Relaxed structures: I4/mmm WSi2(001) on I4/mmm SrO2(001)

5 cells of WSi2(001) on 4 of SrO2(001), with [2-10] along [100]; the film is strained by −1.4% and −1.4% in the plane and +0.7% along its normal. The learned potential PET-MAD placed the film on the substrate, for up to three pairs of terminations. DFT then relaxed up to 6 Å on each side of the interface, with the rest of the substrate held and the rest of the film rigid, and the same atoms of each slab alone.

The interface (48 O, 30 Si, 24 Sr and 15 W atoms), relaxed in r2SCAN+rVV10:
117
Lattice="7.0633 0 0 0 7.0633 0 0 0 44.8" pbc="T T F"
O 3.528 3.525 6.62
O 7.059 3.525 6.62
O 3.528 7.056 6.62
O 7.059 7.056 6.62
Sr 1.762 1.759 7.418
Sr 5.294 1.759 7.418
Sr 1.762 5.291 7.418
Sr 5.294 5.291 7.418
O 3.528 3.525 8.128
O 7.06 3.525 8.128
O 3.528 7.057 8.128
O 7.06 7.057 8.128
O 1.756 1.771 9.972
O 5.288 1.771 9.972
O 1.756 5.303 9.972
O 5.288 5.303 9.972
Sr 3.527 0.001 10.723
Sr 7.059 0.001 10.723
Sr 3.527 3.532 10.723
Sr 7.059 3.532 10.723
O 1.766 1.766 11.463
O 5.298 1.766 11.463
O 1.766 5.298 11.463
O 5.298 5.298 11.463
O 0 0 13.285
O 3.532 0 13.285
O 0 3.532 13.285
O 3.532 3.532 13.285
Sr 1.766 1.766 14.034
Sr 5.298 1.766 14.034
Sr 1.766 5.298 14.034
Sr 5.298 5.298 14.034
O 0 0 14.783
O 3.532 0 14.783
O 0 3.532 14.783
O 3.532 3.532 14.783
O 1.766 1.766 16.605
O 5.298 1.766 16.605
O 1.766 5.298 16.605
O 5.298 5.298 16.605
Sr 0 0 17.354
Sr 3.532 0 17.354
Sr 0 3.532 17.354
Sr 3.532 3.532 17.354
O 1.766 1.766 18.103
O 5.298 1.766 18.103
O 1.766 5.298 18.103
O 5.298 5.298 18.103
O 0 0 19.925
O 3.532 0 19.925
O 0 3.532 19.925
O 3.532 3.532 19.925
Sr 1.771 1.77 20.774
Sr 5.298 1.762 20.806
Sr 1.763 5.29 20.805
Sr 5.306 5.299 20.798
O 0 0.009 21.388
O 3.552 3.532 21.387
O 7.048 3.522 21.388
O 3.54 7.058 21.385
O 1.782 1.779 23.259
O 5.323 5.323 23.331
O 1.744 5.274 23.358
O 5.297 1.742 23.468
Sr 0.066 0.043 23.822
Sr 3.512 3.522 23.826
Sr 7.048 3.545 23.847
Sr 3.538 7.03 23.803
O 2.308 0.013 25.93
O 0.596 2.879 26.145
O 3.853 4.224 26.153
O 6.943 5.951 26.255
Si 1.489 6.097 26.794
Si 0.864 2.851 27.687
Si 3.586 4.382 27.689
Si 6.366 5.716 27.82
Si 4.996 1.442 27.896
W 1.517 5.024 29.031
W 0.094 0.813 29.136
W 2.943 2.218 29.109
W 5.752 3.601 29.113
W 4.363 6.416 29.115
Si 2.224 0.086 30.267
Si 5.075 1.481 30.393
Si 0.811 2.934 30.355
Si 3.637 4.308 30.362
Si 6.475 5.733 30.381
Si 0.125 0.791 31.687
Si 2.924 2.193 31.685
Si 5.758 3.621 31.686
Si 1.532 5.035 31.702
Si 4.335 6.433 31.692
W 2.227 0.082 32.992
W 5.053 1.494 32.992
W 0.815 2.907 32.992
W 3.64 4.32 32.992
W 6.465 5.732 32.992
Si 0.108 0.786 34.295
Si 2.934 2.199 34.295
Si 5.759 3.612 34.295
Si 1.521 5.024 34.295
Si 4.346 6.437 34.295
Si 2.23 0.08 35.609
Si 5.055 1.492 35.609
Si 0.817 2.905 35.609
Si 3.642 4.318 35.609
Si 6.468 5.73 35.609
W 0.11 0.787 36.857
W 2.935 2.2 36.857
W 5.76 3.613 36.857
W 1.522 5.026 36.857
W 4.348 6.438 36.857
Si 2.231 0.081 38.173
Si 5.057 1.494 38.173
Si 0.819 2.906 38.173
Si 3.644 4.319 38.173
Si 6.469 5.732 38.173

The strained slab of I4/mmm WSi2(001) alone (30 Si and 15 W atoms), relaxed in r2SCAN+rVV10:
45
Lattice="7.0633 0 0 0 7.0633 0 0 0 24" pbc="T T F"
Si 2.23 0.073 6.858
Si 5.056 1.485 6.858
Si 0.818 2.898 6.858
Si 3.643 4.311 6.858
Si 6.468 5.723 6.858
W 0.111 0.779 8.1
W 2.937 2.192 8.1
W 5.762 3.604 8.1
W 1.524 5.017 8.1
W 4.349 6.43 8.1
Si 2.23 0.073 9.39
Si 5.056 1.485 9.39
Si 0.818 2.898 9.39
Si 3.643 4.311 9.39
Si 6.468 5.723 9.39
Si 0.111 0.779 10.706
Si 2.936 2.192 10.706
Si 5.761 3.604 10.706
Si 1.523 5.017 10.706
Si 4.349 6.43 10.706
W 2.23 0.073 12
W 5.055 1.485 12
W 0.817 2.898 12
W 3.642 4.311 12
W 6.468 5.723 12
Si 0.111 0.777 13.302
Si 2.936 2.19 13.302
Si 5.761 3.603 13.302
Si 1.523 5.015 13.302
Si 4.349 6.428 13.302
Si 2.232 0.071 14.616
Si 5.057 1.483 14.616
Si 0.819 2.896 14.616
Si 3.644 4.309 14.616
Si 6.47 5.721 14.616
W 0.112 0.779 15.864
W 2.937 2.191 15.864
W 5.763 3.604 15.864
W 1.525 5.016 15.864
W 4.35 6.429 15.864
Si 2.234 0.072 17.18
Si 5.059 1.485 17.18
Si 0.821 2.897 17.18
Si 3.646 4.31 17.18
Si 6.471 5.723 17.18
